Computed properties of TiNiAl (P63/mmc)

TiNiAl was modelled from TiPdAl (P63/mmc; itself a constructed crystal) by replacing Pd by Ni.

PBEsol: plane-wave DFT (our DFT code), gave the structure
HSE06: hybrid DFT (our DFT code), relaxed for itself
PET-OMat-S: machine-learned potential, relaxed for itself

Computing times, on virtual CPUs of a shared AMD EPYC server
Method | k-points | One run
PBEsol (our DFT code) | 9×9×7 | 11 s on 1 CPU
r2SCAN (VASP) | 9×9×7 | not given
HSE06 (our DFT code) | 7×7×6 | 42 s on 2 CPUs
RPA@r2SCAN (VASP) | n/a | not given
PET-OMat-S | n/a | under 1 s on 1 CPU
One run is the wall time to compute the 6-atom cell from scratch, at fixed geometry with those k-points, plus any analysis of its bands, orbitals and charges, which differs between methods. The RPA's time for a cell covers about twenty starts of its program, on the primitive cell and several k-meshes, which count as one run.

PBEsol: This metal's phonons change too much with the k-mesh or smearing to give. The properties listed below are for a state with no moment on Ni. HSE06 tends to make a metal's bands too wide and its moments too large, so a GGA is often nearer to measurement. The density of states is a broadened average over interpolated bands, and can be 20% or more from the value at the Fermi level itself.

{"space_group": "P63/mmc (No. 194)", "abc_angstrom": [4.246, 4.246, 5.173], "angles": [90, 90, 120], "sites": [["Al", "2d", 0.6667, 0.3333, 0.25], ["Ti", "2a", 0, 0, 0], ["Ni", "2c", 0.3333, 0.6667, 0.25]]}

At 0 K, PET-OMat-S finds it unstable, with imaginary vibration in a supercell of 48 atoms (down to 37i cm⁻¹). The RPA's numerical error is about 5 meV per atom in a crystal with a clear gap and 15 in one without, or at times three times that, so it doesn't resolve smaller differences. Its formation energies count from magnetic elements whose own energies can be 0.1 to 0.2 eV per atom off. In RPA@r2SCAN (VASP), at the PBEsol geometry and so with some strain energy, this crystal's formation energy from the elements is −0.461 eV/atom.

Property | PBEsol | HSE06 | PET-OMat-S
Formation energy (eV/atom) | −0.521 | −0.506 | −0.513
Volume per atom (Å³) | 13.46 | 13.58 | 13.87
Bulk modulus (GPa) | 147 | 147 | 132
Density of states at E_F (states/eV per atom) | 0.73 | 0.45 | n/a

It has no band gap in PBEsol, and the states at the Fermi level are mainly Ti d and Ni d. It has none in HSE06 either.